Relaxed point defects in Mg4Ru3Pt9 (Pm-3m)

Each is one defect in a periodic cell, named by the atoms that it adds and removes. Nearby atoms may have rearranged, and its site needn't be the most stable one. Unless it was free, the lattice is the bulk crystal's, which may come from another functional.

One interstitial C atom (CMg16Pt36Ru12, net moment 5.5 μB), relaxed in r2SCAN with the lattice free:
65
Lattice="7.85 7.85 0 7.85 0 7.85 -15.7 -15.7 -15.7" pbc="T T T"
Ru -7.866 -7.867 -13.859
Pt -11.791 -11.792 -13.748
Mg -9.867 -9.868 -13.688
Mg -5.865 -5.866 -13.688
Pt -9.807 -11.792 -11.763
Pt -7.866 -9.799 -11.776
Pt -5.934 -7.867 -11.776
Pt -3.941 -5.927 -11.763
Pt -7.866 -11.805 -9.77
Mg -5.89 -9.843 -9.814
Ru -7.866 -7.867 -9.837
Pt -3.928 -7.867 -9.77
Mg -5.89 -5.891 -9.814
Mg -2.017 -5.866 -9.839
Pt -3.941 -3.942 -9.779
Mg -1.992 -1.993 -9.814
Pt -5.934 -11.805 -7.838
Pt -3.928 -9.799 -7.838
Ru -5.867 -7.867 -7.838
Ru -1.846 -7.867 -7.838
Ru -0.016 -6.037 -7.838
Pt -3.928 -5.935 -7.838
Pt -1.948 -3.955 -7.838
Ru -0.016 -2.016 -7.838
C -0.016 -0.017 -7.838
Pt -3.928 -7.867 -5.906
Pt -0.016 -3.955 -5.906
Pt -3.941 -3.942 -5.898
Mg -1.992 -1.993 -5.863
Mg 1.96 -1.993 -5.863
Mg 1.96 1.959 -5.863
Mg -2.017 -5.866 -5.838
Ru -0.016 -0.017 -5.84
Pt -1.948 -7.867 -3.926
Pt -0.016 -5.935 -3.926
Pt -1.957 -3.942 -3.913
Pt 1.925 -3.942 -3.913
Pt 3.909 -1.958 -3.913
Pt -0.016 -1.949 -3.9
Pt 1.916 -0.017 -3.9
Pt 3.909 1.923 -3.913
Mg 1.985 -2.018 -1.989
Mg 1.985 1.984 -1.989
Mg 5.858 1.959 -1.964
Mg 5.833 5.832 -1.989
Pt -0.016 -3.929 -1.92
Pt 3.896 -0.017 -1.92
Pt 3.909 3.908 -1.929
Ru -0.016 -0.017 -1.818
Pt 1.916 -3.929 0.012
Pt 3.896 -1.949 0.012
Ru 1.814 -0.017 0.012
Ru 5.835 -0.017 0.012
Pt 3.896 1.915 0.012
Ru 7.834 1.981 0.012
Pt 5.902 3.921 0.012
Ru 7.834 6.003 0.012
Pt 3.896 -0.017 1.944
Pt 7.834 3.921 1.944
Mg 5.858 1.959 1.987
Mg 9.835 5.832 2.012
Pt 5.902 -0.017 3.95
Pt 7.834 1.915 3.95
Pt 9.775 3.908 3.937
Pt 11.759 5.892 3.937
